Relaxed surfaces of Ti4CN3 (R-3m)

Miller indices refer to the conventional cell with roughly a = 3.0 Å, c = 29.6 Å. A slab's termination, or an adsorbate's site, needn't be the most stable one. Unless it was free, the lattice is the bulk crystal's, which may come from another functional.

A (0001) slab (2 C, 6 N and 8 Ti atoms), relaxed in RPBE with the first 6 atoms held:
16
Lattice="3.0358 0 0 0 5.2581 0 0 0 24.6339" pbc="T T F"
N 0 0 11.02
N 1.518 2.629 11.02
Ti 1.518 0.876 12.306
Ti 0 3.505 12.306
C 0 1.753 13.537
C 1.518 4.382 13.537
Ti 0 5.11 7.626
N 1.518 0.8 8.52
N 0 3.551 8.645
Ti 0 1.761 9.702
Ti 1.518 4.325 9.883
Ti 1.518 2.667 14.709
Ti 0 5.234 14.835
N 0 3.445 15.983
N 1.518 0.967 16.104
Ti 0 1.906 16.978

A (0001) slab with CO added as an adsorbate (5 C, 12 N, 1 O and 16 Ti atoms), relaxed in RPBE with the first 22 atoms held:
34
Lattice="3.0358 5.2581 0 -3.0358 5.2581 0 0 0 24.6339" pbc="T T F"
Ti 0 1.906 6.406
Ti 0 7.164 6.406
N -1.518 6.225 7.28
N 1.518 6.225 7.28
N 0 3.445 7.401
N 0 8.703 7.401
Ti 0 5.234 8.549
Ti 0 10.492 8.549
Ti -1.518 2.667 8.675
Ti 1.518 2.667 8.675
C 0 1.753 9.847
C -1.518 4.382 9.847
C 1.518 4.382 9.847
C 0 7.011 9.847
Ti 0 3.505 11.078
Ti -1.518 6.135 11.078
Ti 1.518 6.135 11.078
Ti 0 8.764 11.078
N 0 0 12.364
N -1.518 2.629 12.364
N 1.518 2.629 12.364
N 0 5.258 12.364
Ti -1.519 4.324 13.488
Ti 1.516 4.342 13.545
Ti -0.006 1.781 13.687
Ti 0.003 7.031 13.675
N -0.031 3.557 14.718
N 0.005 8.81 14.71
N -1.52 6.066 14.772
N 1.538 6.016 14.913
Ti -0.101 5.129 15.807
Ti 0.094 10.34 15.821
C -1.403 4.714 17.337
O -2.516 4.558 17.856

A (0001) slab with CO added as an adsorbate (5 C, 12 N, 1 O and 16 Ti atoms), relaxed in RPBE with the first 22 atoms held:
34
Lattice="3.0358 5.2581 0 -3.0358 5.2581 0 0 0 24.6339" pbc="T T F"
Ti 0 5.11 6.376
Ti 0 10.368 6.376
N -1.518 6.058 7.27
N 1.518 6.058 7.27
N 0 3.551 7.395
N 0 8.809 7.395
Ti 0 1.761 8.452
Ti 0 7.019 8.452
Ti -1.518 4.325 8.633
Ti 1.518 4.325 8.633
N 0 0 9.77
N -1.518 2.629 9.77
N 1.518 2.629 9.77
N 0 5.258 9.77
Ti 0 3.505 11.056
Ti -1.518 6.135 11.056
Ti 1.518 6.135 11.056
Ti 0 8.764 11.056
C 0 1.753 12.287
C -1.518 4.382 12.287
C 1.518 4.382 12.287
C 0 7.011 12.287
Ti -1.518 2.672 13.446
Ti 1.514 2.652 13.499
Ti 0.01 5.23 13.591
Ti -0.009 10.49 13.6
N -0.01 3.451 14.707
N 0.025 8.702 14.72
N 1.517 6.215 14.763
N -1.535 6.27 14.917
Ti -0.09 1.936 15.782
Ti 0.093 7.165 15.768
C 1.405 7.556 17.333
O -0.519 2.437 17.843

A (0001) slab with CO added as an adsorbate (5 C, 12 N, 1 O and 16 Ti atoms), relaxed in RPBE with the first 22 atoms held:
34
Lattice="3.0358 5.2581 0 -3.0358 5.2581 0 0 0 24.6339" pbc="T T F"
Ti 0 1.906 6.406
Ti 0 7.164 6.406
N -1.518 6.225 7.28
N 1.518 6.225 7.28
N 0 3.445 7.401
N 0 8.703 7.401
Ti 0 5.234 8.549
Ti 0 10.492 8.549
Ti -1.518 2.667 8.675
Ti 1.518 2.667 8.675
C 0 1.753 9.847
C -1.518 4.382 9.847
C 1.518 4.382 9.847
C 0 7.011 9.847
Ti 0 3.505 11.078
Ti -1.518 6.135 11.078
Ti 1.518 6.135 11.078
Ti 0 8.764 11.078
N 0 0 12.364
N -1.518 2.629 12.364
N 1.518 2.629 12.364
N 0 5.258 12.364
Ti -1.52 4.322 13.498
Ti 1.52 4.322 13.498
Ti 0 1.759 13.675
Ti 0 7.011 13.685
N 0 3.553 14.74
N 0 8.815 14.715
N -1.491 6.041 14.857
N 1.491 6.041 14.857
Ti 0 5.098 15.786
Ti 0 10.378 15.772
C 0 9.893 17.834
O 0 9.561 18.955
